Relaxed structures: P-6m2 WN(0001) on I41/amd Mo2N(101)

8 cells of WN(0001) on 3 of Mo2N(101), with [10-10] along [11-1]; the film is strained by +3.3% and −1.0% in the plane and −0.7% along its normal. The learned potential PET-MAD placed the film on the substrate, for up to three pairs of terminations. DFT then relaxed up to 6 Å on each side of the interface, with the rest of the substrate held and the rest of the film rigid, and the same atoms of each slab alone.

The interface (48 Mo, 56 N and 32 W atoms), relaxed in r2SCAN+rVV10:
136
Lattice="-2.1276 4.4924 0 -10.6381 -4.4924 0 0 0 40.32" pbc="T T F"
N -8.518 -2.519 7.425
N -6.391 1.973 7.425
N -2.135 1.973 7.425
Mo -10.643 -2.521 7.65
Mo -6.388 -2.521 7.65
Mo -4.26 1.972 7.65
N -10.645 -4.358 8.301
N -8.517 0.134 8.301
N -4.262 0.134 8.301
Mo -10.642 0.214 8.467
Mo -6.386 0.214 8.467
Mo -2.131 0.214 8.467
Mo -8.508 -1.609 9.3
Mo -4.253 -1.609 9.3
Mo -2.125 2.884 9.3
Mo -10.639 -3.211 10.176
Mo -8.512 1.282 10.176
Mo -4.256 1.282 10.176
Mo -10.639 -0.392 11.105
Mo -6.383 -0.392 11.105
Mo -2.128 -0.392 11.105
N -8.517 -0.547 11.198
N -4.261 -0.547 11.198
N -2.134 3.945 11.198
N -10.642 -2.279 12.079
N -6.387 -2.279 12.079
N -4.259 2.214 12.079
Mo -8.511 -2.386 12.162
Mo -6.383 2.106 12.162
Mo -2.128 2.106 12.162
Mo -10.638 -4.128 13.099
Mo -8.511 0.364 13.099
Mo -4.255 0.364 13.099
Mo -10.638 -1.183 13.93
Mo -6.383 -1.183 13.93
Mo -4.255 3.31 13.93
N -10.638 -3.023 14.92
Mo -8.511 -2.925 14.867
N -8.511 1.469 14.92
N -4.255 1.47 14.92
Mo -6.383 1.567 14.867
Mo -2.128 1.567 14.867
Mo -8.511 -0.371 15.91
Mo -4.255 -0.371 15.91
N -10.638 -0.273 15.857
N -6.383 -0.273 15.857
N -2.128 -0.273 15.857
Mo -2.128 4.122 15.91
Mo -4.249 2.373 16.812
Mo -10.614 -2.12 16.895
Mo -6.433 -2.076 16.892
Mo -10.694 0.84 17.705
Mo -2.148 0.848 17.651
Mo -6.302 0.549 17.757
Mo -2.141 3.66 18.509
Mo -8.508 -0.969 18.555
Mo -4.239 -1.029 18.559
N -10.652 -0.991 18.71
N -4.267 3.521 18.653
N -6.359 -1.335 18.836
Mo -4.261 1.551 19.52
N -2.151 1.857 19.529
N -8.419 -2.801 19.628
N -6.478 1.54 19.56
Mo -10.665 -2.844 19.754
Mo -8.497 1.441 20.294
Mo -6.196 -0.249 20.636
Mo -2.231 0.033 20.562
Mo -10.795 -0.062 20.73
Mo -6.077 2.611 21.236
Mo -2.43 2.988 21.233
Mo -8.601 -1.548 21.274
W -4.354 0.816 22.229
W -10.424 -4.18 23.141
W -7.473 -0.079 23.138
W -7.789 -3.087 23.171
W -10.239 -1.4 23.223
W -5.325 -1.785 23.253
W -2.43 -0.902 23.28
W -2.185 1.879 23.373
N -8.539 -1.538 24.634
N -10.962 0.119 24.671
N -8.31 1.264 24.728
N -2.901 3.459 24.706
N -11.169 -2.729 24.784
N -5.932 -0.392 24.785
N -3.243 0.659 24.824
N -5.656 2.427 24.782
W -4.936 0.897 26.027
W -10.482 -4.203 26.083
W -7.85 -3.041 26.058
W -5.197 -1.901 26.087
W -10.19 -1.381 26.066
W -2.526 -0.809 26.114
W -7.589 -0.252 26.062
W -2.23 1.968 26.132
N -11.2 -2.683 27.521
N -8.559 -1.559 27.507
N -5.909 -0.432 27.509
N -10.938 0.122 27.5
N -3.25 0.679 27.54
N -8.302 1.247 27.508
N -5.644 2.373 27.511
N -2.967 3.483 27.505
W -10.485 -4.181 28.927
W -7.826 -3.058 28.927
W -5.166 -1.935 28.927
W -10.219 -1.373 28.927
W -2.507 -0.812 28.927
W -7.56 -0.25 28.927
W -4.9 0.873 28.927
W -2.241 1.996 28.927
N -11.221 -2.69 30.275
N -8.561 -1.567 30.275
N -5.902 -0.443 30.275
N -10.955 0.118 30.275
N -3.242 0.68 30.275
N -8.295 1.241 30.275
N -5.636 2.364 30.275
N -2.976 3.487 30.275
W -10.562 -4.192 31.825
W -7.903 -3.068 31.825
W -5.243 -1.945 31.825
W -10.296 -1.384 31.825
W -2.584 -0.822 31.825
W -7.637 -0.261 31.825
W -4.978 0.862 31.825
W -2.318 1.986 31.825
N -11.311 -2.703 32.934
N -8.651 -1.58 32.934
N -5.992 -0.457 32.934
N -11.045 0.105 32.934
N -3.332 0.666 32.934
N -8.385 1.228 32.934
N -5.726 2.351 32.934
N -3.066 3.474 32.934

The strained slab of P-6m2 WN(0001) alone (32 N and 32 W atoms), relaxed in r2SCAN+rVV10:
64
Lattice="-2.1276 4.4924 0 -10.6381 -4.4924 0 0 0 23.04" pbc="T T F"
W -10.452 -4.207 6.693
W -7.792 -3.084 6.694
W -5.132 -1.961 6.693
W -10.185 -1.399 6.693
W -2.473 -0.838 6.694
W -7.526 -0.276 6.694
W -4.866 0.847 6.693
W -2.207 1.97 6.694
N -11.224 -2.724 8.085
N -8.564 -1.601 8.085
N -5.904 -0.478 8.085
N -10.957 0.084 8.085
N -3.245 0.645 8.085
N -8.298 1.207 8.085
N -5.638 2.33 8.085
N -2.979 3.453 8.085
W -10.48 -4.219 9.477
W -7.82 -3.096 9.477
W -5.16 -1.973 9.477
W -10.214 -1.411 9.477
W -2.501 -0.85 9.477
W -7.555 -0.288 9.477
W -4.895 0.835 9.477
W -2.236 1.958 9.477
N -11.199 -2.72 10.93
N -8.539 -1.597 10.93
N -5.88 -0.474 10.93
N -10.933 0.087 10.93
N -3.22 0.649 10.93
N -8.273 1.21 10.93
N -5.614 2.333 10.93
N -2.954 3.457 10.93
W -10.461 -4.213 12.336
W -7.801 -3.09 12.336
W -5.142 -1.967 12.336
W -10.195 -1.405 12.336
W -2.482 -0.844 12.336
W -7.535 -0.282 12.336
W -4.876 0.841 12.336
W -2.216 1.964 12.336
N -11.196 -2.722 13.684
N -8.537 -1.598 13.684
N -5.877 -0.475 13.684
N -10.931 0.086 13.684
N -3.218 0.648 13.684
N -8.271 1.209 13.684
N -5.611 2.332 13.684
N -2.952 3.455 13.684
W -10.538 -4.224 15.234
W -7.878 -3.1 15.234
W -5.219 -1.977 15.234
W -10.272 -1.416 15.234
W -2.559 -0.854 15.234
W -7.613 -0.293 15.234
W -4.953 0.83 15.234
W -2.293 1.953 15.234
N -11.286 -2.735 16.343
N -8.627 -1.612 16.343
N -5.967 -0.489 16.343
N -11.02 0.073 16.343
N -3.308 0.634 16.343
N -8.361 1.196 16.343
N -5.701 2.319 16.343
N -3.042 3.442 16.343

The interface (48 Mo, 56 N and 32 W atoms), relaxed in r2SCAN+rVV10:
136
Lattice="-2.1276 4.4924 0 -10.6381 -4.4924 0 0 0 40.32" pbc="T T F"
N -10.638 -4.41 7.356
N -8.511 0.082 7.356
N -4.255 0.082 7.356
Mo -10.637 0.324 7.56
Mo -6.382 0.324 7.56
Mo -2.127 0.324 7.56
Mo -8.507 -1.629 8.372
Mo -4.252 -1.629 8.372
Mo -2.124 2.863 8.372
Mo -10.633 -3.173 9.126
Mo -8.505 1.319 9.126
Mo -4.25 1.32 9.126
Mo -10.635 -0.432 9.993
Mo -6.379 -0.432 9.993
Mo -2.124 -0.432 9.993
N -8.513 -0.565 10.143
N -4.258 -0.565 10.143
N -2.131 3.928 10.143
N -10.641 -2.251 11.072
N -6.386 -2.251 11.072
N -4.258 2.241 11.072
Mo -8.509 -2.368 11.222
Mo -6.381 2.125 11.222
Mo -2.126 2.125 11.222
Mo -10.635 -4.097 12.061
Mo -8.507 0.396 12.061
Mo -4.252 0.396 12.061
Mo -10.638 -1.183 12.892
Mo -6.383 -1.183 12.892
Mo -4.255 3.31 12.892
Mo -8.511 -2.925 13.829
Mo -6.383 1.567 13.829
Mo -2.128 1.567 13.829
N -10.638 -3.023 13.882
N -8.511 1.469 13.882
N -4.255 1.47 13.882
N -10.638 -0.273 14.819
N -6.383 -0.273 14.819
N -2.128 -0.273 14.819
Mo -8.511 -0.371 14.871
Mo -4.255 -0.371 14.871
Mo -2.128 4.122 14.871
Mo -10.638 -2.113 15.808
Mo -6.383 -2.113 15.808
Mo -4.255 2.379 15.808
Mo -10.653 0.85 16.636
Mo -6.379 0.82 16.655
Mo -2.14 0.819 16.65
N -10.637 -0.998 17.625
N -6.38 -1.023 17.607
Mo -8.513 -0.861 17.566
Mo -4.265 -0.882 17.565
N -4.247 3.438 17.601
Mo -2.117 3.65 17.557
Mo -10.624 -2.865 18.554
N -8.508 -2.656 18.622
Mo -8.521 1.642 18.587
Mo -4.254 1.597 18.581
N -6.368 1.788 18.576
N -2.123 1.869 18.604
Mo -2.09 -0.04 19.411
Mo -10.618 -0.056 19.516
Mo -6.423 -0.065 19.558
Mo -4.229 -1.594 20.442
Mo -2.178 2.972 20.447
Mo -8.503 -1.46 20.471
N -6.369 1.047 21.233
N -2.171 1.074 21.223
Mo -10.665 -3.359 21.32
N -8.517 -3.331 21.306
Mo -4.296 0.942 21.259
Mo -8.476 1.222 21.274
W -2.176 -0.893 21.968
W -10.617 -0.799 22.063
W -2.242 1.839 23.088
W -5.91 -1.381 23.244
W -5.977 1.414 23.184
W -8.447 -2.714 23.251
W -8.323 -0.051 23.413
W -2.245 4.293 23.479
N -6.889 -2.841 24.808
N -4.247 -1.666 24.831
N -6.593 0.002 24.826
N -9.484 -3.909 24.949
N -3.927 1.168 24.887
N -9.243 -1.168 24.963
N -1.541 -0.535 25.021
N -1.315 2.229 24.968
W -3.239 -0.351 26.119
W -5.591 1.334 26.148
W -8.522 -2.622 26.226
W -5.871 -1.505 26.159
W -10.913 -0.943 26.178
W -8.257 0.18 26.221
W -0.569 0.77 26.245
W -2.972 2.446 26.214
N -9.505 -3.927 27.643
N -6.845 -2.802 27.608
N -4.204 -1.681 27.597
N -9.245 -1.118 27.644
N -6.577 0.009 27.605
N -3.947 1.12 27.605
N -1.273 2.257 27.632
N -1.549 -0.557 27.654
W -8.514 -2.614 29.039
W -5.855 -1.491 29.039
W -10.908 -0.929 29.039
W -3.195 -0.367 29.039
W -8.248 0.194 29.039
W -0.536 0.756 29.039
W -5.589 1.317 29.039
W -2.929 2.44 29.039
N -9.516 -3.93 30.386
N -6.856 -2.807 30.386
N -4.197 -1.684 30.386
N -9.25 -1.122 30.386
N -1.537 -0.561 30.386
N -6.59 0.001 30.386
N -3.931 1.124 30.386
N -1.271 2.247 30.386
W -8.591 -2.624 31.937
W -5.932 -1.501 31.937
W -10.985 -0.94 31.937
W -3.272 -0.378 31.937
W -8.326 0.183 31.937
W -0.613 0.745 31.937
W -5.666 1.307 31.937
W -3.006 2.43 31.937
N -9.605 -3.944 33.046
N -6.946 -2.821 33.046
N -4.286 -1.697 33.046
N -9.34 -1.136 33.046
N -1.627 -0.574 33.046
N -6.68 -0.013 33.046
N -4.021 1.11 33.046
N -1.361 2.233 33.046
